Relaxed structures from a DFT study of the reaction H(g) + Cl* → HCl(g) (abstraction by a radical) at a surface Ge atom next to Si on Cl-covered Si(001)-2×1

They can include metastable forms and reference structures, such as a clean host or a free molecule. Learned potentials proposed many of the starting structures, and made any amorphous part.

A slab (Cl15GeH32Si111, net moment 1 μB), relaxed in r2SCAN+rVV10 with the first 64 atoms held:
159
Lattice="15.3748 0 0 0 15.3748 0 0 0 27.5" pbc="T T F"
H 1.922 0.789 6
H 5.766 0.789 6
H 9.609 0.789 6
H 13.453 0.789 6
H 1.922 3.055 6
H 5.766 3.055 6
H 9.609 3.055 6
H 13.453 3.055 6
H 1.922 4.633 6
H 5.766 4.633 6
H 9.609 4.633 6
H 13.453 4.633 6
H 1.922 6.899 6
H 5.766 6.899 6
H 9.609 6.899 6
H 13.453 6.899 6
H 1.922 8.476 6
H 5.766 8.476 6
H 9.609 8.476 6
H 13.453 8.476 6
H 1.922 10.742 6
H 5.766 10.742 6
H 9.609 10.742 6
H 13.453 10.742 6
H 1.922 12.32 6
H 5.766 12.32 6
H 9.609 12.32 6
H 13.453 12.32 6
H 1.922 14.586 6
H 5.766 14.586 6
H 9.609 14.586 6
H 13.453 14.586 6
Si 1.922 1.922 6.968
Si 5.766 1.922 6.968
Si 9.609 1.922 6.968
Si 13.453 1.922 6.968
Si 1.922 5.766 6.968
Si 5.766 5.766 6.968
Si 9.609 5.766 6.968
Si 13.453 5.766 6.968
Si 1.922 9.609 6.968
Si 5.766 9.609 6.968
Si 9.609 9.609 6.968
Si 13.453 9.609 6.968
Si 1.922 13.453 6.968
Si 5.766 13.453 6.968
Si 9.609 13.453 6.968
Si 13.453 13.453 6.968
Si 0 1.922 8.327
Si 3.844 1.922 8.327
Si 7.687 1.922 8.327
Si 11.531 1.922 8.327
Si 0 5.766 8.327
Si 3.844 5.766 8.327
Si 7.687 5.766 8.327
Si 11.531 5.766 8.327
Si 0 9.609 8.327
Si 3.844 9.609 8.327
Si 7.687 9.609 8.327
Si 11.531 9.609 8.327
Si 0 13.453 8.327
Si 3.844 13.453 8.327
Si 7.687 13.453 8.327
Si 11.531 13.453 8.327
Si 3.874 0 9.684
Si 7.656 0 9.684
Si 11.56 0 9.684
Si 15.343 0 9.684
Si 3.874 3.843 9.683
Si 7.659 3.844 9.684
Si 11.564 3.844 9.684
Si 15.344 3.843 9.683
Si 3.874 7.687 9.684
Si 7.657 7.687 9.684
Si 11.559 7.687 9.686
Si 15.342 7.687 9.684
Si 3.874 11.531 9.683
Si 7.659 11.531 9.684
Si 11.564 11.53 9.684
Si 15.344 11.532 9.683
Si 1.921 0 10.963
Si 9.608 0 10.966
Si 1.921 3.844 10.963
Si 9.61 3.842 10.966
Si 1.92 7.687 10.963
Si 9.607 7.687 10.969
Si 1.921 11.532 10.963
Si 9.61 11.532 10.966
Si 5.765 0 11.118
Si 13.452 0 11.119
Si 5.767 3.841 11.116
Si 13.454 3.844 11.119
Si 5.766 7.687 11.118
Si 13.451 7.687 11.121
Si 5.766 11.534 11.116
Si 13.455 11.531 11.119
Si 1.921 1.922 12.285
Si 9.607 1.921 12.289
Si 1.919 5.766 12.285
Si 9.609 5.767 12.292
Si 1.919 9.609 12.285
Si 9.608 9.607 12.292
Si 1.921 13.453 12.286
Si 9.607 13.453 12.288
Si 5.765 1.921 12.516
Si 13.452 1.922 12.516
Si 5.765 5.762 12.511
Si 13.453 5.765 12.518
Si 5.764 9.612 12.511
Si 13.453 9.61 12.518
Si 5.765 13.454 12.516
Si 13.452 13.453 12.516
Si 0.092 1.922 13.766
Si 3.75 1.922 13.766
Si 7.777 1.916 13.771
Si 11.437 1.922 13.767
Si 0.094 5.767 13.771
Si 3.751 5.762 13.76
Si 7.772 5.751 13.764
Si 11.439 5.762 13.771
Si 0.094 9.607 13.771
Si 3.751 9.613 13.76
Si 7.772 9.625 13.764
Si 11.439 9.613 13.77
Si 0.092 13.453 13.767
Si 3.75 13.453 13.766
Si 7.777 13.458 13.771
Si 11.437 13.453 13.767
Si 0.712 0 14.98
Si 3.131 0 14.98
Si 8.401 0 14.983
Si 10.819 0 14.981
Si 0.711 3.843 14.98
Si 3.13 3.843 14.979
Si 8.396 3.838 14.977
Si 10.815 3.841 14.982
Si 0.725 7.687 14.986
Si 3.145 7.687 14.969
Ge 8.398 7.687 15.027
Si 10.854 7.688 14.993
Si 0.711 11.531 14.98
Si 3.13 11.531 14.979
Si 8.396 11.537 14.976
Si 10.815 11.534 14.982
Cl 0.009 0 16.915
Cl 3.835 0.001 16.914
Cl 7.7 -0.001 16.92
Cl 11.525 0 16.915
Cl 0.007 3.842 16.915
Cl 3.832 3.845 16.915
Cl 11.513 3.84 16.919
Cl 7.695 3.882 16.916
Cl 0.05 7.687 16.93
Cl 3.891 7.688 16.892
Cl 11.639 7.69 16.898
Cl 0.008 11.532 16.915
Cl 3.832 11.531 16.915
Cl 7.696 11.492 16.915
Cl 11.514 11.534 16.919
